Relaxed surfaces of FeRh5Al4 (P4/mmm)

Miller indices refer to the conventional cell with roughly a = 3.0 Å, c = 14.9 Å. A slab's termination, or an adsorbate's site, needn't be the most stable one. Unless it was free, the lattice is the bulk crystal's, which may come from another functional.

A (110) slab (20 Al, 5 Fe and 25 Rh atoms, net moment 21.7 μB), relaxed in r2SCAN:
50
Lattice="4.2089 0 0 0 14.9466 0 0 0 22.7579" pbc="T T F"
Fe 2.104 0 7.105
Al 2.104 2.977 7.092
Al 2.104 5.974 7.121
Al 2.104 8.973 7.121
Al 2.104 11.97 7.092
Rh 0 1.508 7.271
Rh 0 4.488 7.258
Rh 0 7.473 7.26
Rh 0 10.459 7.258
Rh 0 13.439 7.271
Fe 0 0 9.244
Rh 2.104 1.49 9.285
Al 0 2.997 9.261
Rh 2.104 4.487 9.31
Al 0 5.98 9.251
Rh 2.104 7.473 9.311
Al 0 8.967 9.251
Rh 2.104 10.46 9.31
Al 0 11.949 9.261
Rh 2.104 13.457 9.285
Fe 2.104 0 11.379
Rh 0 1.503 11.379
Al 2.104 2.979 11.379
Rh 0 4.5 11.379
Al 2.104 5.978 11.379
Rh 0 7.473 11.379
Al 2.104 8.968 11.379
Rh 0 10.447 11.379
Al 2.104 11.967 11.379
Rh 0 13.444 11.379
Rh 2.104 4.487 13.448
Rh 2.104 7.473 13.446
Rh 2.104 10.46 13.448
Fe 0 0 13.514
Rh 2.104 1.49 13.473
Al 0 2.997 13.497
Al 0 5.98 13.507
Al 0 8.967 13.507
Al 0 11.949 13.497
Rh 2.104 13.457 13.473
Rh 0 1.508 15.487
Rh 0 4.488 15.5
Rh 0 7.473 15.498
Rh 0 10.459 15.5
Rh 0 13.439 15.487
Al 2.104 5.974 15.637
Al 2.104 8.973 15.637
Fe 2.104 0 15.652
Al 2.104 2.977 15.666
Al 2.104 11.97 15.666

A (105) slab (20 Al, 5 Fe and 25 Rh atoms, net moment 21.9 μB), relaxed in r2SCAN:
50
Lattice="2.9762 0 0 0 21.0912 0 0 0 22.8178" pbc="T T F"
Al 0 6.368 7.149
Fe 0 10.64 7.089
Al 0 14.874 7.133
Al 0 19.071 7.144
Al 0 2.17 7.177
Rh 1.488 8.489 7.246
Rh 1.488 0.074 7.322
Rh 1.488 4.261 7.314
Rh 1.488 12.777 7.266
Rh 1.488 16.972 7.295
Fe 0 8.513 9.231
Al 0 0.072 9.317
Al 0 4.281 9.315
Rh 1.488 6.395 9.328
Rh 1.488 10.629 9.251
Al 0 12.739 9.251
Rh 1.488 14.85 9.327
Al 0 16.953 9.289
Rh 1.488 2.166 9.381
Rh 1.488 19.057 9.358
Al 0 10.604 11.349
Rh 1.488 0.065 11.442
Rh 1.488 4.281 11.43
Fe 0 6.392 11.409
Rh 1.488 8.504 11.388
Rh 1.488 12.72 11.376
Al 0 14.828 11.393
Rh 1.488 16.938 11.409
Al 0 19.048 11.424
Al 0 2.18 11.469
Rh 1.488 10.618 13.436
Rh 1.488 6.389 13.49
Al 0 8.504 13.503
Al 0 12.713 13.501
Rh 1.488 14.819 13.46
Al 0 16.923 13.529
Rh 1.488 19.026 13.491
Al 0 0.045 13.566
Rh 1.488 2.156 13.567
Fe 0 4.272 13.587
Rh 1.488 8.524 15.504
Rh 1.488 12.711 15.496
Rh 1.488 16.904 15.523
Rh 1.488 0.008 15.552
Rh 1.488 4.296 15.572
Al 0 10.615 15.641
Fe 0 2.145 15.729
Al 0 6.417 15.668
Al 0 14.805 15.674
Al 0 19.002 15.685

A (111) slab (20 Al, 5 Fe and 25 Rh atoms, net moment 22.1 μB), relaxed in r2SCAN with the first 20 atoms held:
50
Lattice="4.2089 0 0 2.1045 15.094 0 0 0 24.5471" pbc="T T F"
Rh 4.209 7.107 10.296
Al 2.104 8.586 10.504
Rh 4.209 10.047 10.71
Al 2.104 11.551 10.922
Rh 4.209 12.998 11.125
Fe 2.104 14.507 11.338
Rh 2.104 0.922 11.55
Al 4.209 2.37 11.754
Rh 2.104 3.873 11.966
Al 4.209 5.334 12.171
Rh 2.104 6.813 12.38
Al 4.209 8.293 12.588
Rh 2.104 9.754 12.794
Al 4.209 11.257 13.005
Rh 2.104 12.705 13.209
Fe 4.209 14.214 13.422
Rh 4.209 0.629 13.634
Al 2.104 2.076 13.838
Rh 4.209 3.579 14.05
Al 2.104 5.04 14.255
Fe 4.209 0.17 7.255
Rh 2.104 1.547 7.545
Al 4.209 3.025 7.524
Rh 2.104 4.478 7.888
Al 4.209 5.948 7.942
Rh 2.104 7.424 8.298
Al 4.209 8.909 8.362
Rh 2.104 10.373 8.717
Al 4.209 11.876 8.744
Rh 2.104 13.336 9.082
Fe 4.209 14.722 9.098
Rh 4.209 1.193 9.505
Al 2.104 2.701 9.688
Rh 4.209 4.163 9.919
Al 2.104 5.648 10.065
Rh 4.209 6.511 14.419
Al 2.104 7.968 14.676
Rh 4.209 9.448 14.835
Al 2.104 10.949 15.076
Rh 4.209 12.455 15.267
Rh 2.104 0.326 15.623
Fe 2.104 13.943 15.61
Al 4.209 1.768 16.011
Rh 2.104 3.275 16.042
Al 4.209 4.72 16.405
Rh 2.104 6.211 16.45
Al 4.209 7.652 16.791
Rh 2.104 9.133 16.848
Al 4.209 10.642 17.141
Rh 2.104 12.005 17.227

A (103) slab (20 Al, 5 Fe and 25 Rh atoms, net moment 21.8 μB), relaxed in r2SCAN with the first 18 atoms held:
50
Lattice="2.9762 0 0 0 17.4103 0 0 0 26.6191" pbc="T T F"
Rh 1.488 6.676 11.248
Al 0 15.394 11.256
Al 0 4.646 11.769
Rh 1.488 13.377 11.784
Rh 1.488 2.6 12.28
Fe 0 11.305 12.28
Al 0 0.554 12.791
Rh 1.488 9.234 12.776
Al 0 7.216 13.304
Rh 1.488 15.935 13.312
Rh 1.488 5.149 13.803
Al 0 13.868 13.811
Al 0 3.12 14.324
Rh 1.488 11.85 14.339
Rh 1.488 1.074 14.835
Fe 0 9.779 14.835
Rh 1.488 7.707 15.331
Al 0 16.438 15.346
Rh 1.488 5.532 7.327
Fe 0 14.081 7.438
Al 0 3.584 7.67
Rh 1.488 12.042 7.711
Al 0 10.112 8.173
Rh 1.488 1.627 8.292
Al 0 17.018 8.599
Rh 1.488 8.203 8.744
Al 0 6.187 9.172
Rh 1.488 15.073 9.223
Fe 0 12.884 9.577
Rh 1.488 4.144 9.788
Al 0 2.089 10.23
Rh 1.488 10.77 10.272
Al 0 8.733 10.707
Rh 1.488 0.059 10.797
Rh 1.488 14.416 15.842
Al 0 5.684 15.89
Rh 1.488 3.623 16.325
Al 0 12.323 16.376
Rh 1.488 10.248 16.831
Al 0 1.595 16.859
Rh 1.488 16.87 17.443
Fe 0 8.187 17.463
Rh 1.488 6.132 17.848
Al 0 14.816 17.989
Rh 1.488 12.807 18.308
Al 0 4.202 18.501
Rh 1.488 2.155 18.796
Al 0 10.843 18.927
Al 0 0.296 19.314
Rh 1.488 8.876 19.298

A (111) slab (40 Al, 10 Fe and 50 Rh atoms, net moment 44.2 μB), relaxed in r2SCAN:
100
Lattice="4.2089 0 0 0 30.188 0 0 0 24.7596" pbc="T T F"
Fe 0 0.174 7.27
Al 0 3.02 7.548
Rh 0 16.752 7.499
Rh 2.104 1.543 7.562
Al 2.104 18.113 7.598
Rh 2.104 4.469 7.91
Rh 0 19.616 7.904
Al 0 5.945 7.963
Al 2.104 21.09 7.972
Rh 2.104 7.405 8.306
Rh 0 22.54 8.319
Al 0 8.902 8.364
Al 2.104 24.031 8.394
Rh 2.104 10.356 8.709
Al 0 11.865 8.747
Rh 0 25.481 8.745
Al 2.104 26.974 8.77
Rh 2.104 13.301 9.102
Fe 0 14.783 9.1
Rh 0 28.425 9.093
Fe 2.104 29.815 9.112
Rh 2.104 16.273 9.443
Rh 0 1.194 9.521
Al 2.104 2.691 9.712
Al 0 17.778 9.665
Rh 0 4.157 9.94
Rh 2.104 19.285 9.912
Al 2.104 5.644 10.082
Al 0 20.763 10.084
Rh 0 7.108 10.334
Rh 2.104 22.226 10.342
Al 2.104 8.597 10.475
Al 0 23.71 10.504
Rh 0 10.064 10.732
Rh 2.104 25.172 10.772
Al 2.104 11.561 10.899
Al 0 26.658 10.946
Rh 0 13.037 11.119
Rh 2.104 28.113 11.165
Fe 2.104 14.508 11.28
Fe 0 29.593 11.333
Rh 0 15.976 11.504
Rh 2.104 0.886 11.556
Al 2.104 17.441 11.701
Al 0 2.359 11.787
Rh 0 18.954 11.947
Rh 2.104 3.87 11.987
Al 0 5.334 12.183
Al 2.104 20.428 12.17
Rh 2.104 6.813 12.38
Rh 0 21.907 12.38
Al 0 8.293 12.576
Al 2.104 23.387 12.59
Rh 2.104 9.757 12.772
Rh 0 24.861 12.812
Al 0 11.268 12.972
Al 2.104 26.374 13.059
Rh 2.104 12.741 13.204
Rh 0 27.839 13.255
Fe 0 14.222 13.427
Fe 2.104 29.307 13.48
Rh 0 0.589 13.641
Rh 2.104 15.701 13.595
Al 0 17.157 13.814
Al 2.104 2.066 13.86
Rh 0 3.563 14.028
Rh 2.104 18.643 13.987
Al 2.104 5.03 14.285
Al 0 20.105 14.255
Rh 0 6.519 14.425
Rh 2.104 21.589 14.417
Al 2.104 7.983 14.678
Al 0 23.051 14.676
Rh 0 9.47 14.82
Rh 2.104 24.53 14.847
Al 2.104 10.936 15.047
Al 0 26.037 15.095
Rh 0 12.433 15.239
Rh 2.104 27.542 15.316
Fe 2.104 14 15.648
Rh 2.104 0.326 15.657
Rh 0 15.39 15.667
Fe 0 29.032 15.66
Al 0 1.762 16.013
Al 2.104 16.841 15.989
Rh 0 18.334 16.015
Rh 2.104 3.271 16.05
Al 0 4.725 16.396
Al 2.104 19.784 16.366
Rh 0 21.275 16.441
Rh 2.104 6.222 16.454
Al 0 7.682 16.796
Rh 2.104 9.158 16.849
Al 2.104 22.725 16.787
Rh 0 24.199 16.856
Al 0 10.607 17.211
Rh 2.104 12.083 17.198
Al 2.104 25.701 17.162
Rh 0 27.063 17.261
Fe 0 13.453 17.489
